Relaxed structures from a DFT study of SiH3OC(CH3)(CHC(CH3)(O)) adsorbed on Co/Si-terminated CoSi(100)

They can include metastable forms and reference structures, such as a clean host or a free molecule. Learned potentials proposed many of the starting structures, and made any amorphous part.

A slab (C5Co48H10O2Si49), relaxed in rev-vdW-DF2 with the first 48 atoms held:
114
Lattice="12.4992 0 0 -3.1248 9.3744 0 0 0 25" pbc="T T F"
Co 0 2.219 6
Co 6.25 2.219 6
Co 3.125 5.344 6
Co 9.374 5.344 6
Co 0 8.469 6
Co 6.25 8.469 6
Si 0.983 0 6.055
Si 7.232 0 6.055
Si 4.107 3.125 6.055
Si 10.357 3.125 6.055
Si 0.983 6.25 6.055
Si 7.232 6.25 6.055
Si 4.687 0.58 6.874
Si 10.937 0.58 6.874
Co 2.468 1.562 6.929
Co 8.718 1.562 6.929
Si 1.562 3.704 6.874
Si 7.812 3.704 6.874
Co -0.657 4.687 6.929
Co 5.593 4.687 6.929
Si -1.562 6.829 6.874
Si 4.687 6.829 6.874
Co 2.468 7.812 6.929
Co 8.718 7.812 6.929
Co 4.687 2.468 8.21
Co 10.937 2.468 8.21
Co 1.562 5.593 8.21
Co 7.812 5.593 8.21
Co -1.562 8.718 8.21
Co 4.687 8.718 8.21
Si 0.58 1.562 8.264
Si 6.829 1.562 8.264
Si 3.704 4.687 8.264
Si 9.954 4.687 8.264
Si 0.58 7.812 8.264
Si 6.829 7.812 8.264
Co 5.344 0 9.139
Co 11.594 0 9.139
Si 3.125 0.983 9.084
Si 9.374 0.983 9.084
Co 2.219 3.125 9.139
Co 8.469 3.125 9.139
Si 0 4.107 9.084
Si 6.25 4.107 9.084
Co -0.906 6.25 9.139
Co 5.344 6.25 9.139
Si 3.125 7.232 9.084
Si 9.374 7.232 9.084
Co 0.015 2.226 10.427
Co 6.261 2.215 10.421
Co 3.15 5.353 10.427
Co 9.395 5.354 10.424
Co 0.006 8.457 10.422
Co 6.263 8.461 10.422
Si 7.232 0 10.492
Si 4.113 3.125 10.487
Si 10.358 3.137 10.494
Si 0.99 6.257 10.49
Si 7.237 6.252 10.498
Si -2.147 9.359 10.492
Si 4.692 0.565 11.302
Si 10.931 0.582 11.287
Co 2.473 1.528 11.291
Co 8.728 1.543 11.295
Si 1.586 3.694 11.29
Si 7.818 3.699 11.294
Co -0.647 4.694 11.339
Co 5.617 4.657 11.311
Si 4.707 6.817 11.302
Co 8.729 7.789 11.326
Si -1.553 6.803 11.351
Co 2.465 7.819 11.353
Co 4.714 2.446 12.593
Co 10.977 2.503 12.602
Co 1.63 5.597 12.59
Co 7.884 5.619 12.606
Co -1.544 8.691 12.614
Co 4.735 8.73 12.601
Si 0.613 1.539 12.844
Si 9.997 4.697 12.846
Si 0.583 7.758 12.827
Si 6.854 1.524 12.858
Si 3.753 4.652 12.86
Si 6.858 7.806 12.864
Co 11.561 0 13.373
Si 3.161 0.914 13.43
Co 2.236 3.053 13.397
Co 8.449 3.081 13.394
Si 0.127 4.008 13.432
Co 5.353 6.189 13.408
Si 9.449 0.963 13.453
Si 6.352 4.058 13.459
Si 3.244 7.161 13.462
Co -0.816 6.086 13.642
Si 9.393 7.255 13.599
Co 2.221 9.268 13.576
H 5.766 0.757 14.74
O 9.459 6.93 15.275
C -1.941 6.05 15.407
H 9.177 4.431 15.62
C -0.688 6.741 15.612
H -0.766 7.833 15.598
Si 1.932 8.724 15.74
C 0.57 6.237 16.009
H 10.823 3.981 16.112
H 1.882 4.559 16.082
C 10.096 4.798 16.108
O 1.599 7.047 16.13
H 0.165 4.106 16.277
H 3.906 0.06 16.398
C 0.913 4.868 16.503
H 3.108 8.839 16.654
H 9.831 5.056 17.148
H 1.035 4.931 17.598

A slab (C5Co48H10O2Si49), relaxed in rev-vdW-DF2 with the first 48 atoms held:
114
Lattice="12.4992 0 0 -3.1248 9.3744 0 0 0 25" pbc="T T F"
Co 0 2.219 6
Co 6.25 2.219 6
Co 3.125 5.344 6
Co 9.374 5.344 6
Co 0 8.469 6
Co 6.25 8.469 6
Si 0.983 0 6.055
Si 7.232 0 6.055
Si 4.107 3.125 6.055
Si 10.357 3.125 6.055
Si 0.983 6.25 6.055
Si 7.232 6.25 6.055
Si 4.687 0.58 6.874
Si 10.937 0.58 6.874
Co 2.468 1.562 6.929
Co 8.718 1.562 6.929
Si 1.562 3.704 6.874
Si 7.812 3.704 6.874
Co -0.657 4.687 6.929
Co 5.593 4.687 6.929
Si -1.562 6.829 6.874
Si 4.687 6.829 6.874
Co 2.468 7.812 6.929
Co 8.718 7.812 6.929
Co 4.687 2.468 8.21
Co 10.937 2.468 8.21
Co 1.562 5.593 8.21
Co 7.812 5.593 8.21
Co -1.562 8.718 8.21
Co 4.687 8.718 8.21
Si 0.58 1.562 8.264
Si 6.829 1.562 8.264
Si 3.704 4.687 8.264
Si 9.954 4.687 8.264
Si 0.58 7.812 8.264
Si 6.829 7.812 8.264
Co 5.344 0 9.139
Co 11.594 0 9.139
Si 3.125 0.983 9.084
Si 9.374 0.983 9.084
Co 2.219 3.125 9.139
Co 8.469 3.125 9.139
Si 0 4.107 9.084
Si 6.25 4.107 9.084
Co -0.906 6.25 9.139
Co 5.344 6.25 9.139
Si 3.125 7.232 9.084
Si 9.374 7.232 9.084
Co 0.019 2.235 10.429
Co 6.265 2.216 10.42
Co 3.142 5.348 10.425
Co 9.394 5.347 10.428
Co 0.011 8.459 10.413
Co 6.262 8.459 10.421
Si 7.233 0.001 10.491
Si 4.113 3.125 10.486
Si 10.361 3.139 10.497
Si 0.98 6.239 10.51
Si 7.236 6.249 10.493
Si -2.143 9.37 10.476
Si 4.705 0.564 11.3
Si 10.933 0.57 11.3
Co 2.48 1.53 11.28
Co 8.725 1.538 11.301
Si 1.583 3.693 11.297
Si 7.821 3.695 11.299
Co 5.614 4.654 11.312
Si -1.545 6.82 11.332
Si 4.702 6.814 11.296
Co 2.463 7.807 11.344
Co 8.735 7.798 11.307
Co -0.645 4.683 11.396
Co 4.736 2.455 12.592
Co 10.975 2.474 12.585
Co 1.595 5.565 12.629
Co 7.862 5.622 12.61
Co 4.731 8.723 12.6
Co -1.514 8.754 12.593
Si 0.597 1.558 12.841
Si 3.744 4.65 12.848
Si 9.987 4.697 12.831
Si 0.596 7.765 12.822
Si 6.855 7.802 12.847
Si 6.859 1.532 12.867
Si 3.196 0.928 13.4
Co 2.26 3.04 13.384
Co 8.457 3.081 13.399
Co 5.346 6.188 13.399
Si 3.233 7.139 13.447
Co 8.452 9.332 13.421
Si 9.457 0.96 13.468
Si 6.355 4.06 13.47
Si 9.444 7.231 13.454
Si 0.13 3.964 13.583
Co -0.937 6.235 13.606
Co 2.237 9.257 13.559
H 6.154 0.229 14.788
O -0.43 3.974 15.21
C -1.152 5.165 15.372
H 9.391 4.235 15.542
H 2.252 4.733 15.583
Si 1.402 9.118 15.633
C -0.39 6.363 15.665
H 3.035 0.009 15.751
H -0.951 7.275 15.898
C 10.043 4.938 16.09
C 0.96 6.379 16.078
H 9.493 5.878 16.243
O 1.597 7.516 16.28
C 1.771 5.188 16.471
H 5.084 0.535 16.772
H 1.151 4.406 16.926
H 10.262 4.486 17.074
H 2.566 5.518 17.152

A slab (C5Co48H10O2Si49), relaxed in rev-vdW-DF2 with the first 48 atoms held:
114
Lattice="12.4992 0 0 -3.1248 9.3744 0 0 0 25" pbc="T T F"
Co 0 2.219 6
Co 6.25 2.219 6
Co 3.125 5.344 6
Co 9.374 5.344 6
Co 0 8.469 6
Co 6.25 8.469 6
Si 0.983 0 6.055
Si 7.232 0 6.055
Si 4.107 3.125 6.055
Si 10.357 3.125 6.055
Si 0.983 6.25 6.055
Si 7.232 6.25 6.055
Si 4.687 0.58 6.874
Si 10.937 0.58 6.874
Co 2.468 1.562 6.929
Co 8.718 1.562 6.929
Si 1.562 3.704 6.874
Si 7.812 3.704 6.874
Co -0.657 4.687 6.929
Co 5.593 4.687 6.929
Si -1.562 6.829 6.874
Si 4.687 6.829 6.874
Co 2.468 7.812 6.929
Co 8.718 7.812 6.929
Co 4.687 2.468 8.21
Co 10.937 2.468 8.21
Co 1.562 5.593 8.21
Co 7.812 5.593 8.21
Co -1.562 8.718 8.21
Co 4.687 8.718 8.21
Si 0.58 1.562 8.264
Si 6.829 1.562 8.264
Si 3.704 4.687 8.264
Si 9.954 4.687 8.264
Si 0.58 7.812 8.264
Si 6.829 7.812 8.264
Co 5.344 0 9.139
Co 11.594 0 9.139
Si 3.125 0.983 9.084
Si 9.374 0.983 9.084
Co 2.219 3.125 9.139
Co 8.469 3.125 9.139
Si 0 4.107 9.084
Si 6.25 4.107 9.084
Co -0.906 6.25 9.139
Co 5.344 6.25 9.139
Si 3.125 7.232 9.084
Si 9.374 7.232 9.084
Co 0.017 2.234 10.434
Co 6.259 2.213 10.419
Co 3.134 5.33 10.423
Co 9.378 5.338 10.419
Co 0.025 8.487 10.425
Co 6.264 8.465 10.421
Si 0.993 0.021 10.49
Si 7.236 -0.001 10.488
Si 4.102 3.113 10.515
Si 10.356 3.131 10.494
Si 7.229 6.241 10.499
Si 0.982 6.255 10.478
Si 4.711 0.566 11.296
Si 10.943 0.571 11.297
Co 8.734 1.536 11.308
Si 1.577 3.7 11.326
Si 7.815 3.693 11.303
Co 5.614 4.646 11.315
Co -0.675 4.71 11.337
Si -1.558 6.827 11.295
Si 4.699 6.808 11.289
Co 2.488 7.773 11.291
Co 8.723 7.791 11.289
Co 2.479 1.562 11.413
Co 4.717 2.443 12.634
Co 10.975 2.486 12.609
Co 1.58 5.617 12.589
Co 7.87 5.614 12.634
Co -1.52 8.698 12.567
Co 4.746 8.729 12.594
Si 6.86 1.543 12.849
Si 0.613 1.555 12.826
Si 3.714 4.643 12.843
Si 9.982 4.661 12.857
Si 0.607 7.789 12.854
Si 6.857 7.8 12.863
Co 8.46 3.069 13.403
Si 0.037 4.061 13.443
Co 5.335 6.182 13.386
Si 3.234 7.164 13.417
Si 9.421 7.221 13.427
Co 2.27 9.285 13.367
Co 8.471 9.33 13.404
Si 9.474 0.94 13.466
Si 6.334 4.052 13.472
Si 3.286 0.83 13.586
Co 2.126 3.139 13.613
Co -0.881 6.158 13.603
H -1.625 6.752 14.774
O 2.757 0.823 15.21
C 1.936 1.953 15.359
H 0.125 0.783 15.477
C 2.661 3.166 15.646
H 3.748 3.072 15.714
Si -0.229 5.933 15.767
C 0.648 1.58 16.042
C 2.14 4.42 16
H 4.083 5.355 16.046
H 2.707 6.503 16.064
H -0.029 2.43 16.175
O 0.842 4.612 16.163
H 0.472 7.158 16.273
C 3.061 5.521 16.412
H -1.287 5.558 16.754
H 0.901 1.156 17.029
H 3.08 5.562 17.516

A slab (C5Co48H10O2Si49), relaxed in rev-vdW-DF2 with the first 48 atoms held:
114
Lattice="12.4992 0 0 -3.1248 9.3744 0 0 0 25" pbc="T T F"
Co 0 2.219 6
Co 6.25 2.219 6
Co 3.125 5.344 6
Co 9.374 5.344 6
Co 0 8.469 6
Co 6.25 8.469 6
Si 0.983 0 6.055
Si 7.232 0 6.055
Si 4.107 3.125 6.055
Si 10.357 3.125 6.055
Si 0.983 6.25 6.055
Si 7.232 6.25 6.055
Si 4.687 0.58 6.874
Si 10.937 0.58 6.874
Co 2.468 1.562 6.929
Co 8.718 1.562 6.929
Si 1.562 3.704 6.874
Si 7.812 3.704 6.874
Co -0.657 4.687 6.929
Co 5.593 4.687 6.929
Si -1.562 6.829 6.874
Si 4.687 6.829 6.874
Co 2.468 7.812 6.929
Co 8.718 7.812 6.929
Co 4.687 2.468 8.21
Co 10.937 2.468 8.21
Co 1.562 5.593 8.21
Co 7.812 5.593 8.21
Co -1.562 8.718 8.21
Co 4.687 8.718 8.21
Si 0.58 1.562 8.264
Si 6.829 1.562 8.264
Si 3.704 4.687 8.264
Si 9.954 4.687 8.264
Si 0.58 7.812 8.264
Si 6.829 7.812 8.264
Co 5.344 0 9.139
Co 11.594 0 9.139
Si 3.125 0.983 9.084
Si 9.374 0.983 9.084
Co 2.219 3.125 9.139
Co 8.469 3.125 9.139
Si 0 4.107 9.084
Si 6.25 4.107 9.084
Co -0.906 6.25 9.139
Co 5.344 6.25 9.139
Si 3.125 7.232 9.084
Si 9.374 7.232 9.084
Co 0.014 2.225 10.425
Co 6.269 2.222 10.425
Co 3.139 5.336 10.417
Co 9.385 5.332 10.422
Co 0.014 8.466 10.417
Co 6.274 8.484 10.43
Si 0.986 0.003 10.482
Si 7.241 0.013 10.492
Si 4.109 3.124 10.488
Si 10.354 3.116 10.518
Si 0.985 6.248 10.486
Si 7.235 6.245 10.483
Si 4.693 0.574 11.291
Si 10.961 0.568 11.302
Co 2.485 1.534 11.308
Si 1.573 3.69 11.297
Si 7.83 3.693 11.336
Co 5.606 4.675 11.296
Si -1.547 6.812 11.303
Si 4.686 6.821 11.297
Co 2.478 7.789 11.296
Co 8.733 7.774 11.296
Co 8.732 1.558 11.397
Co -0.664 4.687 11.353
Co 10.967 2.438 12.64
Co 4.732 2.496 12.604
Co 1.615 5.6 12.588
Co 7.863 5.619 12.606
Co -1.518 8.711 12.577
Co 4.734 8.722 12.577
Si 6.854 1.561 12.798
Si 3.73 4.68 12.84
Si 0.61 7.791 12.829
Si 6.853 7.805 12.846
Si 0.616 1.535 12.859
Si 9.972 4.626 12.851
Co 2.217 3.07 13.404
Si 6.294 4.109 13.434
Co 5.326 6.212 13.419
Si 9.467 7.168 13.43
Co 2.205 9.329 13.395
Co 8.519 9.284 13.39
Si 3.22 0.936 13.464
Si 0.104 4.042 13.459
Si 3.21 7.21 13.459
Si 9.516 0.843 13.598
Co 8.399 3.083 13.624
Co -0.867 6.162 13.573
H -0.102 6.881 14.675
O 8.975 0.828 15.236
H 6.325 0.548 15.35
C 8.053 1.869 15.369
C 8.474 3.196 15.713
H -0.613 3.161 15.792
Si -1.246 6.003 15.795
C 6.743 1.391 15.938
C 9.784 3.661 15.947
H 5.992 2.192 15.994
H 7.693 3.905 15.999
H 10.805 1.76 16.082
O 9.896 4.964 16.131
C 10.966 2.819 16.294
H -1.763 7.23 16.472
H -0.145 5.455 16.653
H 6.935 1 16.952
H 11.139 2.957 17.378

A slab (C5Co48H10O2Si49), relaxed in rev-vdW-DF2 with the first 48 atoms held:
114
Lattice="12.4992 0 0 -3.1248 9.3744 0 0 0 25" pbc="T T F"
Co 0 2.219 6
Co 6.25 2.219 6
Co 3.125 5.344 6
Co 9.374 5.344 6
Co 0 8.469 6
Co 6.25 8.469 6
Si 0.983 0 6.055
Si 7.232 0 6.055
Si 4.107 3.125 6.055
Si 10.357 3.125 6.055
Si 0.983 6.25 6.055
Si 7.232 6.25 6.055
Si 4.687 0.58 6.874
Si 10.937 0.58 6.874
Co 2.468 1.562 6.929
Co 8.718 1.562 6.929
Si 1.562 3.704 6.874
Si 7.812 3.704 6.874
Co -0.657 4.687 6.929
Co 5.593 4.687 6.929
Si -1.562 6.829 6.874
Si 4.687 6.829 6.874
Co 2.468 7.812 6.929
Co 8.718 7.812 6.929
Co 4.687 2.468 8.21
Co 10.937 2.468 8.21
Co 1.562 5.593 8.21
Co 7.812 5.593 8.21
Co -1.562 8.718 8.21
Co 4.687 8.718 8.21
Si 0.58 1.562 8.264
Si 6.829 1.562 8.264
Si 3.704 4.687 8.264
Si 9.954 4.687 8.264
Si 0.58 7.812 8.264
Si 6.829 7.812 8.264
Co 5.344 0 9.139
Co 11.594 0 9.139
Si 3.125 0.983 9.084
Si 9.374 0.983 9.084
Co 2.219 3.125 9.139
Co 8.469 3.125 9.139
Si 0 4.107 9.084
Si 6.25 4.107 9.084
Co -0.906 6.25 9.139
Co 5.344 6.25 9.139
Si 3.125 7.232 9.084
Si 9.374 7.232 9.084
Co 0.014 2.225 10.426
Co 6.259 2.213 10.416
Co 9.381 5.343 10.43
Co 0.014 8.47 10.435
Co 6.258 8.461 10.418
Si 0.983 0.001 10.497
Si 7.23 0.003 10.484
Si 4.111 3.124 10.493
Si 10.354 3.129 10.477
Co 3.122 5.334 10.45
Si 7.232 6.249 10.487
Si 0.991 6.251 10.514
Si 4.698 0.569 11.292
Si 10.936 0.562 11.286
Co 8.727 1.544 11.3
Si 1.584 3.721 11.289
Si 7.812 3.693 11.302
Co -0.64 4.706 11.305
Co 5.625 4.663 11.298
Si -1.554 6.816 11.314
Si 4.69 6.823 11.303
Co 2.487 7.769 11.344
Co 8.731 7.774 11.309
Co 2.458 1.572 11.351
Co 4.731 2.467 12.605
Co 10.949 2.48 12.585
Co 7.851 5.623 12.611
Co -1.554 8.684 12.611
Co 4.749 8.769 12.587
Si 3.816 4.62 12.817
Si 9.954 4.702 12.805
Co 1.659 5.564 12.812
Si 0.587 7.8 12.81
Si 6.853 7.8 12.824
Si 0.605 1.49 12.856
Si 6.856 1.559 12.867
Si -0.025 3.961 13.326
Co 8.456 3.085 13.404
Co 5.337 6.207 13.41
Co 2.192 9.336 13.396
Co 8.442 9.324 13.369
Si 3.202 0.912 13.466
Si 9.457 0.95 13.46
Co 2.188 3.056 13.525
Si 6.343 4.078 13.486
Si 3.303 7.293 13.516
Co -0.857 6.13 13.584
Si 9.429 7.146 13.552
H 1.813 6.203 14.24
Si 1.953 4.617 15.042
H 2.266 2.822 15.063
O 9.381 7.306 15.372
C -0.682 5.314 15.502
C -0.772 6.782 15.548
H 10.795 3.425 15.762
H 9.72 4.844 15.829
H 0.164 7.259 15.864
C -1.927 7.543 15.871
H 1.267 0.267 16.011
O 0.57 4.853 15.971
H 3.049 5.055 15.953
C 10.716 4.469 16.099
C -1.829 8.773 16.701
H 10.819 4.484 17.197
H -0.909 8.819 17.294
H -2.715 8.859 17.348
